Relaxed surfaces of Os2SiGa5 (Pnnm)

Miller indices refer to the conventional cell with roughly a = 6.4 Å, b = 6.5 Å, c = 6.7 Å. A slab's termination, or an adsorbate's site, needn't be the most stable one. Unless it was free, the lattice is the bulk crystal's, which may come from another functional.

A (111) slab with H added as an adsorbate (Ga60HOs24Si12), relaxed in RPBE with the first 52 atoms held:
97
Lattice="9.1144 0 0 -0.338 16.848 0 0 0 25.8737" pbc="T T F"
Ga 2.327 1.678 6.046
Si 6.909 1.89 6.093
Ga 4.626 10.875 6.089
Ga 0.086 2.859 6.215
Ga 3.08 7.421 6.993
Ga 1.378 15.628 7.027
Ga 7.45 15.705 6.991
Ga 6.021 7.366 7.051
Os 4.519 5.316 7.254
Ga -0.099 11.094 7.33
Os -0.206 13.728 7.279
Ga 4.62 2.747 7.407
Ga 6.942 4.635 7.455
Ga 2.196 12.951 7.481
Si 2.34 4.67 7.552
Si 6.75 12.96 7.556
Os 6.182 0.561 7.836
Ga 0.087 6.747 7.826
Ga 4.463 15.165 7.824
Os 3.293 0.444 8.021
Os 1.371 8.935 7.952
Os 7.722 8.858 8.06
Os 0.206 4.249 8.402
Os 4.59 12.708 8.423
Ga 3.078 10.557 8.694
Ga 7.837 2.106 8.841
Ga 6.022 10.503 8.789
Ga 1.631 2.075 8.902
Ga 4.634 5.836 9.591
Ga -0.091 14.256 9.611
Si 6.98 7.645 9.764
Ga 2.304 7.685 9.784
Si 2.261 16.081 9.79
Ga 6.674 16.086 9.783
Ga 4.838 1.202 9.976
Ga 0.114 9.697 10.003
Ga 7.828 4.923 10.433
Ga 3.1 13.338 10.447
Ga 1.592 4.868 10.542
Ga 5.983 13.283 10.531
Os 0.131 2.665 10.969
Os 4.515 11.086 10.967
Ga 0.236 0.187 11.34
Ga 4.639 8.619 11.306
Os 6.243 6.529 11.616
Os 1.51 14.975 11.642
Ga 2.532 2.269 11.687
Si 7.089 2.269 11.687
Os 3.216 6.411 11.732
Si 2.363 10.693 11.687
Ga 6.92 10.693 11.687
Os 7.597 14.857 11.758
Ga 4.828 4.35 12.032
Ga 0.083 12.751 12.064
Os 4.934 1.87 12.4
Os 0.212 10.296 12.383
Ga 7.848 8.114 12.82
Ga 3.126 16.502 12.817
Ga 1.638 8.064 12.904
Ga 6.027 16.455 12.925
Ga 0.226 3.327 13.398
Ga 4.611 11.728 13.412
Ga 2.387 13.59 13.547
Si 6.847 13.603 13.516
Si 2.465 5.314 13.584
Ga 7.175 5.306 13.587
Ga 4.826 7.131 13.769
Ga 0.086 15.521 13.792
Ga 6.334 2.424 14.525
Ga 3.431 2.455 14.456
Ga 7.871 10.834 14.737
Ga 1.574 10.783 14.85
Os 4.849 0.268 14.948
Os 0.127 8.622 14.888
Os 1.775 4.085 15.345
Ga 4.616 14.615 15.331
Os 6.194 12.52 15.35
Os 7.989 3.961 15.535
Ga 0.257 6.201 15.533
Os 3.271 12.437 15.494
Si 2.378 16.694 15.804
Ga 0.447 1.78 15.943
Ga 2.474 8.411 15.938
Si 7.129 8.412 15.856
Ga 6.888 16.709 15.895
Ga 4.799 10.253 15.989
Os 4.937 7.659 16.106
Os 0.201 16.065 16.134
Ga 3.349 5.755 16.334
Ga 6.39 5.672 16.369
Ga 7.833 13.995 16.38
Ga 1.628 13.957 16.466
Ga 4.982 1.628 17.149
Si 7.279 2.607 17.262
Ga 2.752 2.839 17.304
Ga 4.774 12.634 17.506
H 4.897 12.956 19.031
